Relaxed point defects in Ba4HfTi3O12 (I4mm)

Each is one defect in a periodic cell, named by the atoms that it adds and removes. Nearby atoms may have rearranged, and its site needn't be the most stable one. Unless it was free, the lattice is the bulk crystal's, which may come from another functional.

One Hf vacancy (Ba16Hf3O48Ti12, net moment 2 μB), relaxed in r2SCAN:
79
Lattice="-8.0614 8.0614 0 8.0614 8.0614 0 0 -8.0614 -8.185" pbc="T T T"
O 0.054 0 -8.17
O 0.015 -3.982 -8.1
O 4.03 0 -8.097
Ba 6.116 2.002 -8.12
O -4.027 4.014 -8.081
O 0.015 3.982 -8.1
O 4.035 4.048 -8.081
Ba -1.945 6.059 -8.12
O -4.109 0 -8.01
O 0.159 8.061 -7.613
O 0.786 8.061 -6.549
Ti 4.09 0 -6.261
Ti 0.118 -4.01 -6.242
Ti -3.832 0 -6.18
Hf 0.089 0 -6.169
Ti 0.118 4.01 -6.242
O 2.003 -3.972 -6.1
O -2.043 0 -6.1
O 5.854 0 -6.079
O 4.031 2.059 -6.101
O -2.116 3.945 -6.093
O 2.003 3.972 -6.1
Ti 4.096 3.956 -6.111
Ti -3.965 4.106 -6.111
O 5.945 4.116 -6.093
O -4.03 6.003 -6.101
O -0.023 -5.791 -6.039
O -0.037 -2.032 -6.031
O 2.081 0 -6.03
O -4.211 1.881 -6.044
O -0.037 2.032 -6.031
O -0.023 5.791 -6.039
O 3.85 6.18 -6.044
Ba -1.903 6.137 -4.192
Ba -1.903 9.986 -4.192
Ba 2.048 2.039 -4.078
Ba -2.014 2.061 -4.072
O -4.036 4.021 -4.101
O 4.025 4.04 -4.101
Ba -6.013 6.022 -4.078
Ba 1.933 6.044 -4.113
Ba 6.047 6.001 -4.072
Ba 1.933 10.079 -4.113
O -0.008 0 -4.005
O 4.002 8.061 -4.003
O 0.015 3.959 -3.913
O -4.044 8.061 -3.936
O 0.015 12.164 -3.913
O 0.099 8.061 -3.809
Ti -0.021 0 -2.21
Ti 0.016 4.075 -2.088
Ti -4.087 8.061 -2.123
Ti 3.938 8.061 -2.124
Ti 0.016 12.048 -2.088
Hf -3.992 4.022 -2.036
O -1.929 3.992 -1.964
O 1.99 4.039 -1.977
Hf 4.069 4.039 -2.036
O 0.012 6.01 -1.976
O -3.99 6.099 -1.972
O 4.086 6.112 -1.979
O -1.977 8.061 -1.956
Ti -0.09 8.061 -2.045
O 2.113 8.061 -1.966
O -3.99 10.023 -1.972
O 4.086 10.011 -1.979
O 0.012 10.113 -1.976
O -1.929 12.13 -1.964
O 1.99 12.084 -1.977
O -1.871 0 -1.9
O 0.068 1.924 -1.878
O -6.01 8.061 -1.933
O 0.068 14.199 -1.878
Ba 2.083 2.101 -0.005
Ba -1.992 6.024 -0.001
Ba 2.046 6.055 -0.014
Ba -1.992 10.099 -0.001
Ba 2.046 10.068 -0.014
Ba 2.083 14.022 -0.005
